Relaxed structures from a DFT study of an O vacancy near the interface of amorphous HfO2 on amorphous InGa3Zn2O8

They can include metastable forms and reference structures, such as a clean host or a free molecule. Learned potentials proposed many of the starting structures, and made any amorphous part.

A periodic cell (Ga30Hf40In10O159Zn20, charge +1, net moment 1 μB), relaxed in r2SCAN:
259
Lattice="11 0 0 0 11 0 0 0 25.96" pbc="T T T"
O 8.203 1.764 0.026
O 6.081 8.438 0.142
Ga 0.89 4.84 0.154
O 0.671 1.391 0.422
Ga 1.77 9.389 0.542
O 4.463 5.68 0.721
O 4.251 10.994 0.654
O 0.453 8.102 0.807
O 10.251 5.845 0.878
O 3.372 8.44 0.908
Zn 4.786 1.86 1.044
In 9.823 2.516 1.177
O 7.752 10.008 1.183
Zn 7.334 0.872 1.639
O 1.807 5.524 1.644
O 7.21 5.828 1.569
Zn 7.045 7.92 1.798
In 9.793 9.822 1.81
O 1.046 10.384 1.944
Zn 5.705 4.595 2.004
O 6.193 2.653 2.144
Ga 4.518 9.752 2.059
Ga 1.43 1.3 2.171
O 3.171 2.036 2.206
Ga 0.481 6.783 2.229
O 8.968 7.797 2.33
O 0.611 3.065 2.41
O 9.353 0.868 2.464
Ga 8.859 5.63 2.528
In 3.43 6.769 2.505
O 8.907 3.754 2.616
Zn 2.648 3.851 2.725
O 5.799 0.047 2.928
O 5.218 8.054 2.855
O 1.672 7.856 3.139
O 4.25 4.925 3.373
O 10.558 5.83 3.531
O 3.36 10.146 3.459
Zn 7.517 2.873 3.616
Zn 4.062 0.98 3.727
Ga 1.506 9.66 3.731
Ga 0.155 4.112 3.91
O 10.3 9.639 3.967
O 1.178 0.754 4.072
O 8.104 6.076 4.255
Ga 6.742 10.66 4.445
In 10.08 0.797 4.504
In 9.044 7.959 4.487
O 1.897 4.333 4.557
Ga 5.436 7.883 4.721
O 7.082 8.892 4.68
O 8.013 0.979 4.927
O 3.457 6.921 4.871
O 10.263 2.97 5.041
O 6.592 3.553 5.11
Ga 3.484 5.07 5.175
O 3.667 1.978 5.261
Ga 7.194 5.192 5.547
O 1.615 9.325 5.591
O 5.864 6.429 5.728
O 5.851 0.246 5.951
In 1.895 1.244 6.034
Ga 2.751 8.035 6.141
Zn 5.05 2.894 6.178
O 4.567 8.694 6.349
O 9.726 7.901 6.449
O 10.808 0.329 6.552
Zn 0.005 9.319 6.684
Ga 7.443 1.106 6.758
Ga 10.44 3.4 6.815
O 4.068 4.526 6.849
Ga 4.738 10.386 7.109
O 1.052 2.655 7.329
O 7.934 5.19 7.262
O 10.532 5.154 7.287
O 3.028 0.018 7.401
Zn 5.647 7.234 7.426
O 6.302 2.314 7.576
O 9.082 2.315 7.57
Ga 9.113 6.616 7.62
O 2.029 7.433 7.718
O 8.307 10.754 7.773
Ga 9.919 0.63 8.21
O 7.398 7.646 8.236
Zn 0.924 5.879 8.281
O 5.776 10.407 8.609
In 7.684 3.604 8.671
O 0.383 9.825 8.66
Ga 4.203 4.664 8.787
O 4.538 6.651 8.895
Ga 7.44 9.423 8.855
Ga 2.19 10.34 8.906
Zn 1.761 2.662 9.037
Zn 5.46 1.528 9.185
O 3.764 2.868 9.157
O 10.194 6.903 9.213
Ga 2.843 7.39 9.459
O 6.011 4.621 9.594
O 2.357 5.467 9.609
O 3.454 9.176 9.575
O 1.94 0.775 9.985
O 9.907 1.009 10.045
Ga 10.708 8.695 10.014
O 7.172 2.047 10.089
O 8.936 9.338 10.13
In 6.327 6.645 10.191
O 8.86 4.163 10.443
O 6.418 8.838 10.49
O 1.326 7.843 10.61
Ga 9.552 5.873 10.682
Ga 4.854 9.886 10.679
O 4.835 0.707 10.792
O 1.13 3.146 10.779
Ga 8.303 0.932 11.015
Zn 0.481 0.45 11.158
In 3.308 2.001 11.214
O 8.149 6.866 11.199
Ga 1.84 4.814 11.421
Zn 7.212 3.478 11.54
O 3.538 4.03 11.699
O 10.961 5.32 11.71
Ga 7.946 8.81 11.694
O 5.074 6.686 11.867
O 0.069 9.607 11.871
In 10.261 3.146 12.032
O 7.699 10.685 12.223
O 4.49 9.364 12.39
O 8.341 2.109 12.508
Ga 4.739 5.064 12.528
Ga 1.121 8.046 12.503
O 10.972 1.294 12.842
O 2.097 6.328 12.83
O 2.808 0.956 12.944
O 6.252 4.14 12.986
Zn 5.676 8.061 13.184
O 1.281 3.726 13.354
O 10.578 7.407 13.43
O 7.577 8.257 13.393
Zn 10.347 10.415 13.472
Zn 3.444 10.23 13.632
O 9.707 4.181 13.855
Hf 0.238 5.516 13.887
Hf 7.411 0.82 14.085
Hf 1.557 1.95 14.118
O 2.094 8.619 14.073
O 4.298 5.24 14.377
Zn 8.912 7.463 14.529
O 5.72 2.033 14.714
Hf 3.171 6.916 14.707
O 8.903 10.679 14.751
Hf 5.745 4.022 15.046
O 4.912 7.938 14.97
O 0.502 10.781 15.07
O 6.108 10.62 15.248
O 8.462 2.138 15.364
O 1.657 5.665 15.375
O 3.026 2.442 15.523
O 3.276 10.584 15.529
O 7.34 5.057 15.629
O 10.078 5.94 15.65
O 0.404 2.179 15.797
Hf 9.138 4.08 15.848
Hf 9.931 0.844 16.12
Hf 4.599 0.976 16.114
Hf 1.565 9.452 16.139
O 7.944 7.844 16.167
Hf 6.165 8.868 16.39
O 2.697 7.662 16.606
O 10.988 8.11 16.712
O 5.405 3.986 17.038
O 10.952 4.104 17.107
Hf 0.683 6.203 17.081
Hf 1.827 2.971 17.183
O 10.111 10.387 17.525
O 5.984 1.252 17.587
O 5.482 7.227 17.573
Hf 9.136 8.492 17.727
O 8.44 4.295 17.794
Hf 6.845 5.659 17.792
O 3.509 1.848 17.895
O 9.533 1.846 17.918
O 7.498 9.707 17.854
O 4.927 9.773 17.855
O 2.145 10.047 17.912
O 2.186 4.819 18.014
Hf 3.685 8.102 18.426
O 1.062 1.759 18.628
O 8.249 6.859 18.709
Hf 5.306 2.861 18.787
Hf 10.037 3.664 18.945
O 10.752 5.77 18.931
O 1.655 7.52 18.999
Hf 6.416 10.945 19.151
Hf 10.075 0.424 19.265
Hf 2.731 0.453 19.3
O 6.073 4.806 19.42
O 10.14 8.442 19.543
O 3.827 6.447 19.649
O 6.953 2.178 19.799
Hf 1.79 5.622 19.907
O 4.685 0.927 19.975
O 3.309 9.427 20.09
O 8.341 10.823 20.099
O 0.783 10.801 20.214
O 0.766 3.873 20.309
O 4.185 3.414 20.413
O 9.844 2.076 20.532
O 8.948 4.555 20.455
Hf 9.475 6.558 20.451
Hf 0.975 8.781 20.503
O 6.122 9.693 20.791
O 2.446 1.494 21.135
Hf 4.744 5.297 21.128
Hf 7.609 3.262 21.347
O 0.407 6.789 21.295
O 8.053 7.688 21.338
Hf 0.652 2.21 21.431
O 2.67 5.567 21.729
Hf 8.034 9.638 21.755
Hf 4.442 9.029 21.875
O 10.228 9.471 21.91
Hf 4.255 1.97 21.976
O 6.648 4.912 21.979
O 5.252 7.118 21.996
O 2.316 8.445 22.108
O 6.265 2.039 22.46
O 4.346 10.93 22.56
O 9.108 5.869 22.778
O 4.283 3.922 22.885
O 0.611 3.443 23.026
Hf 7.142 6.731 22.961
Hf 1.693 6.784 23.044
O 0.384 0.956 23.209
O 8.55 2.941 23.212
O 6.808 8.798 23.264
O 8.597 10.671 23.507
Hf 9.924 4.318 23.698
Hf 10.653 10.149 23.705
O 0.379 8.22 23.945
O 3.211 1.663 24.012
O 4.153 8.849 24.043
Hf 7.004 1.922 24.415
O 3.131 6.262 24.37
O 0.36 5.797 24.484
O 5.852 5.956 24.51
Hf 3.935 10.788 24.575
Hf 1.327 2.091 24.668
O 6.165 0.14 24.765
Hf 4.167 4.421 24.768
O 8.229 7.396 24.871
O 1.889 10.368 24.95
Hf 7.547 9.565 25.093
Hf 10.201 7.368 25.336
O 5.489 2.93 25.352
O 2.335 3.779 25.439
Hf 4.55 7.391 25.409
O 10.649 3.506 25.458
O 9.7 9.497 25.49
Zn 7.487 5.553 25.652

A periodic cell (Ga30Hf40In10O159Zn20, charge +2), relaxed in HSE06:
259
Lattice="11 0 0 0 11 0 0 0 25.96" pbc="T T T"
O 8.172 1.697 0.006
O 6.442 8.068 0.031
Ga 0.886 4.818 0.201
O 0.655 1.362 0.392
Ga 1.802 9.29 0.575
O 4.302 10.973 0.63
O 4.561 5.703 0.701
O 0.6 7.922 0.706
O 3.491 8.444 0.868
Zn 4.76 1.867 1.025
O 10.291 5.81 0.977
In 9.802 2.479 1.173
O 7.642 10.019 1.232
Zn 7.294 0.911 1.673
O 1.867 5.471 1.669
O 7.203 5.817 1.796
In 9.73 9.828 1.861
O 0.969 10.316 1.901
Zn 7.065 8 1.961
Zn 5.735 4.539 2.146
Ga 4.485 9.794 2.099
Ga 1.405 1.266 2.151
O 3.148 2.01 2.184
O 6.191 2.602 2.174
Ga 0.532 6.727 2.248
O 9.018 7.834 2.337
O 0.594 3.026 2.404
O 9.329 0.845 2.469
In 3.481 6.753 2.456
O 8.896 3.7 2.62
Ga 8.911 5.567 2.599
Zn 2.651 3.825 2.728
O 5.206 8.094 2.863
O 5.748 0.048 2.982
O 1.72 7.863 3.069
O 4.239 4.928 3.374
O 3.284 10.185 3.42
O 10.614 5.787 3.56
Zn 4.035 0.999 3.735
Zn 7.551 2.821 3.683
Ga 1.464 9.646 3.723
Ga 0.19 4.064 3.925
O 10.292 9.647 3.987
O 1.156 0.739 4.051
O 8.213 6.069 4.327
In 10.08 0.795 4.526
In 9.071 7.964 4.52
Ga 6.738 10.663 4.462
O 1.922 4.282 4.564
O 7.099 8.89 4.601
Ga 5.427 7.898 4.727
O 8.008 0.994 4.925
O 3.463 6.923 4.864
O 10.274 2.951 5.054
O 6.559 3.608 5.076
Ga 3.475 5.081 5.174
O 3.668 1.947 5.297
Ga 7.213 5.207 5.566
O 1.598 9.289 5.564
O 5.898 6.459 5.714
O 5.874 0.231 5.972
In 1.886 1.235 6.034
Ga 2.76 8.038 6.132
Zn 5.05 2.912 6.187
O 4.571 8.709 6.323
O 10.812 0.326 6.549
O 9.738 7.909 6.467
Zn 0.03 9.317 6.715
Ga 7.446 1.102 6.777
Ga 10.447 3.4 6.829
O 4.076 4.549 6.837
Ga 4.736 10.389 7.118
O 1.045 2.627 7.336
O 10.542 5.15 7.291
O 7.946 5.193 7.276
Zn 5.661 7.234 7.424
O 3.015 10.992 7.385
O 6.321 2.329 7.566
O 9.085 2.321 7.574
Ga 9.122 6.619 7.628
O 2.044 7.448 7.708
O 8.321 10.759 7.768
Ga 9.923 0.644 8.206
O 7.407 7.658 8.221
Zn 0.922 5.911 8.281
O 5.792 10.417 8.595
In 7.688 3.616 8.683
O 0.404 9.84 8.668
Ga 4.212 4.683 8.78
Ga 7.449 9.425 8.846
O 4.545 6.668 8.889
Ga 2.205 10.354 8.921
Zn 1.784 2.667 9.037
Zn 5.481 1.546 9.185
O 3.777 2.889 9.151
O 10.202 6.91 9.211
Ga 2.853 7.406 9.448
O 6.016 4.651 9.564
O 2.37 5.482 9.595
O 3.468 9.19 9.576
O 1.966 0.791 9.994
O 9.914 1.009 10.037
Ga 10.721 8.711 10.015
O 7.184 2.069 10.094
O 8.945 9.343 10.117
In 6.328 6.655 10.19
O 8.869 4.173 10.444
O 6.424 8.848 10.472
O 1.341 7.86 10.595
Ga 9.556 5.881 10.678
Ga 4.866 9.895 10.682
O 4.84 0.713 10.774
O 1.118 3.165 10.769
Ga 8.316 0.951 11.009
Zn 0.489 0.472 11.153
In 3.339 2.012 11.207
O 8.151 6.877 11.166
Ga 1.843 4.829 11.394
Zn 7.261 3.491 11.568
O 3.53 4.037 11.686
O 10.979 5.347 11.69
Ga 7.95 8.826 11.665
O 0.087 9.623 11.849
O 5.093 6.688 11.863
In 10.297 3.154 12.03
O 7.706 10.705 12.208
O 4.512 9.384 12.39
O 8.388 2.112 12.503
Ga 4.735 5.069 12.506
Ga 1.141 8.067 12.486
O 2.106 6.352 12.813
O 0.029 1.311 12.858
O 2.862 1.001 12.953
O 6.22 4.114 12.974
Zn 5.692 8.072 13.179
O 1.291 3.761 13.35
O 10.599 7.439 13.408
O 7.591 8.272 13.352
Zn 10.382 10.427 13.469
Zn 3.459 10.249 13.631
O 9.714 4.216 13.8
Hf 0.25 5.55 13.856
Hf 7.439 0.814 14.08
Hf 1.611 2.001 14.106
O 2.117 8.64 14.057
O 4.289 5.254 14.349
Zn 8.928 7.515 14.495
O 5.761 2.024 14.702
Hf 3.183 6.935 14.683
O 8.916 10.683 14.748
Hf 5.701 4.012 15.024
O 4.922 7.952 14.964
O 0.468 10.706 15.096
O 8.524 2.139 15.345
O 1.661 5.7 15.35
O 6.122 10.624 15.281
O 3.087 2.505 15.514
O 3.287 10.62 15.539
O 7.29 5.062 15.592
O 10.076 5.96 15.613
O 0.505 2.086 15.816
Hf 9.106 4.119 15.773
Hf 9.952 0.829 16.125
Hf 4.622 0.999 16.099
O 7.959 7.916 16.126
Hf 1.589 9.444 16.14
Hf 6.167 8.858 16.406
O 2.72 7.668 16.591
O 0.004 8.106 16.722
O 5.414 3.903 17.019
O 10.945 4.08 17.024
Hf 0.675 6.189 17.048
Hf 1.845 2.964 17.174
O 5.481 7.169 17.535
O 5.949 1.175 17.632
O 10.07 10.381 17.551
O 8.436 4.256 17.703
Hf 9.136 8.484 17.713
Hf 6.835 5.605 17.77
O 3.491 1.832 17.895
O 9.529 1.809 17.94
O 7.476 9.664 17.913
O 2.128 10.068 17.915
O 2.165 4.809 18.006
O 4.943 9.678 17.954
Hf 3.694 8.044 18.41
O 8.26 6.822 18.629
O 1.046 1.801 18.662
Hf 5.29 2.823 18.787
Hf 10.037 3.632 18.871
O 10.765 5.73 18.893
O 1.664 7.486 18.973
Hf 6.378 10.881 19.201
Hf 10.028 0.393 19.294
Hf 2.665 0.467 19.303
O 6.016 4.776 19.375
O 10.144 8.422 19.543
O 3.823 6.427 19.669
O 6.92 2.106 19.806
Hf 1.776 5.596 19.902
O 4.631 0.887 20
O 3.248 9.372 20.097
O 8.32 10.763 20.145
O 0.752 10.782 20.208
O 0.701 3.883 20.338
O 8.834 4.491 20.251
O 4.169 3.394 20.405
Hf 9.475 6.499 20.366
Hf 0.995 8.748 20.467
O 9.767 2.061 20.59
O 6.133 9.703 20.978
Hf 4.745 5.269 21.114
O 2.393 1.53 21.153
O 0.445 6.8 21.244
O 8.008 7.631 21.245
Hf 7.689 3.158 21.3
Hf 0.595 2.232 21.459
O 2.665 5.558 21.738
Hf 4.377 9 21.847
Hf 8.089 9.55 21.795
Hf 4.238 1.935 21.941
O 6.65 4.795 21.903
O 10.205 9.485 21.934
O 5.329 7.113 21.993
O 2.289 8.449 22.174
O 6.269 1.991 22.443
O 9.224 5.743 22.369
O 4.202 10.904 22.542
Hf 7.251 6.524 22.84
O 4.27 3.88 22.873
Hf 1.661 6.767 23.031
O 0.497 3.447 23.06
O 0.38 0.917 23.246
O 8.466 3.065 23.323
O 7.382 8.47 23.541
O 8.591 10.719 23.555
Hf 10.612 10.116 23.733
Hf 9.857 4.462 23.751
O 0.239 8.153 23.916
O 4.377 8.877 24.021
O 3.151 1.658 24.062
Hf 6.97 1.959 24.386
O 5.826 5.873 24.41
O 3.158 6.315 24.366
O 0.401 5.785 24.515
Hf 3.845 10.789 24.561
O 6.106 0.155 24.69
Hf 1.26 2.157 24.655
Hf 4.159 4.422 24.731
O 8.602 6.028 24.727
O 1.903 10.205 24.953
Hf 7.477 9.733 25.136
Hf 4.605 7.387 25.343
O 5.486 2.952 25.358
O 2.321 3.806 25.426
Hf 10.187 7.291 25.389
O 10.602 3.531 25.5
O 9.556 9.303 25.521
Zn 7.081 5.932 25.903

A periodic cell (Ga30Hf40In10O159Zn20, charge +2), relaxed in HSE06:
259
Lattice="11 0 0 0 11 0 0 0 25.96" pbc="T T T"
Ga 0.996 4.902 0.103
O 6.329 8.327 0.133
O 0.764 1.419 0.41
Ga 1.776 9.278 0.55
O 4.556 5.69 0.683
O 0.543 7.921 0.681
O 4.245 10.853 0.681
O 3.414 8.365 0.912
O 10.234 5.824 0.966
In 9.976 2.58 1.165
O 7.701 10.318 1.182
Zn 7.538 1.183 1.5
Zn 4.839 1.467 1.544
O 7.21 5.655 1.59
O 1.821 5.451 1.668
Zn 6.979 7.657 1.849
In 9.679 9.848 1.839
O 0.951 10.286 1.9
O 6.267 2.592 2.094
Zn 5.663 4.525 2.11
Ga 4.434 9.647 2.13
Ga 1.393 1.196 2.198
Ga 0.458 6.693 2.22
O 8.886 7.871 2.278
O 9.469 0.913 2.437
O 3.131 1.895 2.358
O 0.649 3.005 2.494
Ga 8.876 5.511 2.519
In 3.404 6.708 2.465
O 8.916 3.657 2.63
Zn 2.62 3.741 2.794
O 5.196 7.975 2.856
O 5.567 0.009 3.022
O 1.62 7.787 3.098
O 4.196 4.88 3.369
O 3.226 9.98 3.488
O 10.53 5.773 3.558
Zn 7.576 2.798 3.713
Ga 1.366 9.557 3.736
Zn 3.835 0.755 3.966
Ga 0.16 4.08 3.966
O 10.233 9.617 3.956
O 1.144 0.66 4.096
O 8.057 6.068 4.188
Ga 6.679 10.665 4.414
In 10.059 0.781 4.51
In 8.974 7.945 4.461
O 1.884 4.316 4.611
O 7.032 8.9 4.632
Ga 5.391 7.874 4.729
O 7.971 0.979 4.881
O 3.442 6.915 4.858
O 6.503 3.584 5.042
O 10.248 2.937 5.073
Ga 3.453 5.082 5.194
O 3.575 1.903 5.394
Ga 7.167 5.19 5.518
O 1.517 9.23 5.585
O 5.865 6.441 5.727
O 5.833 0.224 5.955
In 1.794 1.171 6.111
Ga 2.726 8.023 6.137
Zn 5.004 2.883 6.191
O 4.538 8.686 6.333
O 9.662 7.868 6.411
O 10.752 0.287 6.544
Zn 10.953 9.266 6.724
Ga 7.408 1.072 6.758
Ga 10.403 3.388 6.847
O 4.062 4.534 6.846
Ga 4.716 10.365 7.119
O 7.938 5.158 7.213
O 10.526 5.135 7.297
O 0.96 2.57 7.396
Zn 5.636 7.22 7.432
O 2.981 10.925 7.395
O 6.294 2.308 7.555
O 9.034 2.299 7.558
Ga 9.095 6.592 7.609
O 2.04 7.412 7.719
O 8.29 10.736 7.755
Ga 9.882 0.639 8.2
O 7.387 7.625 8.235
Zn 0.904 5.894 8.296
O 5.774 10.394 8.59
In 7.66 3.606 8.662
O 0.387 9.805 8.662
Ga 4.2 4.67 8.792
Ga 7.433 9.403 8.846
O 4.536 6.648 8.905
Ga 2.185 10.31 8.942
Zn 1.778 2.654 9.055
Zn 5.467 1.528 9.184
O 3.767 2.873 9.154
O 10.183 6.9 9.194
Ga 2.843 7.379 9.459
O 6.013 4.641 9.561
O 2.359 5.457 9.607
O 3.456 9.16 9.604
O 1.959 0.765 9.995
O 9.895 1 10.024
Ga 10.706 8.694 10.017
O 7.168 2.064 10.088
O 8.936 9.333 10.112
In 6.329 6.646 10.198
O 8.862 4.171 10.415
O 6.423 8.843 10.479
O 1.321 7.838 10.597
Ga 9.553 5.873 10.671
Ga 4.858 9.878 10.69
O 4.831 0.696 10.773
O 1.128 3.142 10.79
Ga 8.305 0.957 11.01
Zn 0.47 0.47 11.14
In 3.33 1.995 11.215
O 8.153 6.871 11.173
Ga 1.848 4.806 11.416
Zn 7.254 3.501 11.546
O 3.547 4.023 11.689
O 10.973 5.33 11.69
Ga 7.954 8.829 11.67
O 5.093 6.684 11.87
O 0.087 9.62 11.851
In 10.29 3.164 12.038
O 7.714 10.71 12.214
O 4.523 9.373 12.401
O 8.384 2.128 12.494
Ga 4.737 5.064 12.519
Ga 1.145 8.064 12.486
O 0.016 1.315 12.841
O 2.119 6.347 12.813
O 2.857 0.984 12.958
O 6.254 4.148 12.972
Zn 5.71 8.065 13.183
O 1.307 3.757 13.347
O 10.61 7.43 13.405
O 7.607 8.273 13.359
Zn 10.407 10.434 13.477
Zn 3.467 10.243 13.633
O 9.737 4.217 13.822
Hf 0.275 5.55 13.865
Hf 7.457 0.827 14.086
Hf 1.591 1.982 14.104
O 2.122 8.643 14.056
O 4.323 5.262 14.367
Zn 8.945 7.501 14.497
O 5.779 2.056 14.704
Hf 3.207 6.949 14.686
O 8.951 10.705 14.749
Hf 5.772 4.047 15.025
O 4.949 7.959 14.973
O 0.537 10.787 15.082
O 6.147 10.643 15.265
O 8.524 2.158 15.353
O 1.695 5.709 15.356
O 3.074 2.48 15.501
O 3.329 10.603 15.544
O 7.36 5.086 15.611
O 10.117 5.972 15.623
O 0.469 2.177 15.797
Hf 9.168 4.118 15.804
Hf 9.974 0.865 16.125
Hf 4.633 1.019 16.083
O 7.999 7.941 16.129
Hf 1.614 9.478 16.148
Hf 6.204 8.882 16.4
O 2.751 7.696 16.59
O 0.037 8.136 16.714
O 5.456 3.964 17.025
O 10.993 4.13 17.057
Hf 0.719 6.224 17.058
Hf 1.871 3.009 17.155
O 5.538 7.187 17.538
O 10.123 10.415 17.538
O 5.961 1.198 17.605
O 8.492 4.288 17.732
Hf 9.174 8.526 17.708
Hf 6.898 5.627 17.785
O 9.573 1.847 17.931
O 3.525 1.877 17.879
O 4.983 9.692 17.949
O 7.517 9.712 17.893
O 2.141 10.116 17.921
O 2.214 4.843 18.003
Hf 3.753 8.053 18.403
O 1.094 1.847 18.639
O 8.313 6.87 18.638
Hf 5.319 2.852 18.766
Hf 10.106 3.67 18.898
O 10.823 5.779 18.915
O 1.725 7.515 18.962
Hf 6.415 10.926 19.188
Hf 10.057 0.421 19.292
Hf 2.694 0.526 19.291
O 6.136 4.762 19.417
O 10.206 8.492 19.54
O 3.884 6.426 19.641
O 6.962 2.115 19.746
Hf 1.827 5.626 19.907
O 4.66 0.93 19.985
O 3.285 9.391 20.088
O 8.347 10.798 20.135
O 0.789 10.835 20.216
O 0.764 3.911 20.349
O 8.921 4.565 20.284
O 4.214 3.444 20.386
Hf 9.529 6.59 20.381
Hf 1.077 8.798 20.437
O 9.83 2.102 20.543
O 6.151 9.778 20.985
Hf 4.788 5.319 21.129
O 2.434 1.571 21.153
Hf 7.679 3.258 21.212
O 0.506 6.881 21.238
O 8.04 7.718 21.25
Hf 0.632 2.251 21.473
O 2.713 5.654 21.741
Hf 8.087 9.633 21.822
Hf 4.285 1.98 21.932
O 6.692 4.873 21.941
Hf 4.405 9.056 21.857
O 5.368 7.187 21.965
O 10.17 9.6 21.968
O 2.312 8.546 22.191
O 6.319 2.055 22.383
O 9.308 5.881 22.391
O 4.241 10.959 22.558
O 4.292 3.929 22.833
Hf 7.295 6.607 22.863
O 0.602 3.494 23.048
Hf 1.694 6.861 23.037
O 8.606 3.089 23.133
O 0.421 0.964 23.275
O 7.473 8.525 23.596
O 8.536 10.873 23.593
Hf 9.925 4.503 23.689
Hf 10.587 10.183 23.765
O 0.208 8.216 23.921
O 4.427 8.927 24.036
O 3.262 1.731 24.102
Hf 7.165 2.016 24.266
O 5.852 6.054 24.393
O 3.189 6.357 24.356
O 0.427 5.864 24.499
Hf 3.889 10.838 24.586
Hf 1.347 2.205 24.659
Hf 4.232 4.503 24.687
O 8.596 5.901 24.731
O 6.095 0.34 24.776
O 1.934 10.236 24.958
O 6.014 3.451 25.125
Hf 7.422 9.839 25.192
O 2.425 3.855 25.404
Hf 10.114 7.311 25.366
Hf 4.665 7.429 25.374
O 10.737 3.595 25.458
O 9.512 9.329 25.52
Zn 7.067 5.126 25.703
O 8.393 1.946 25.848
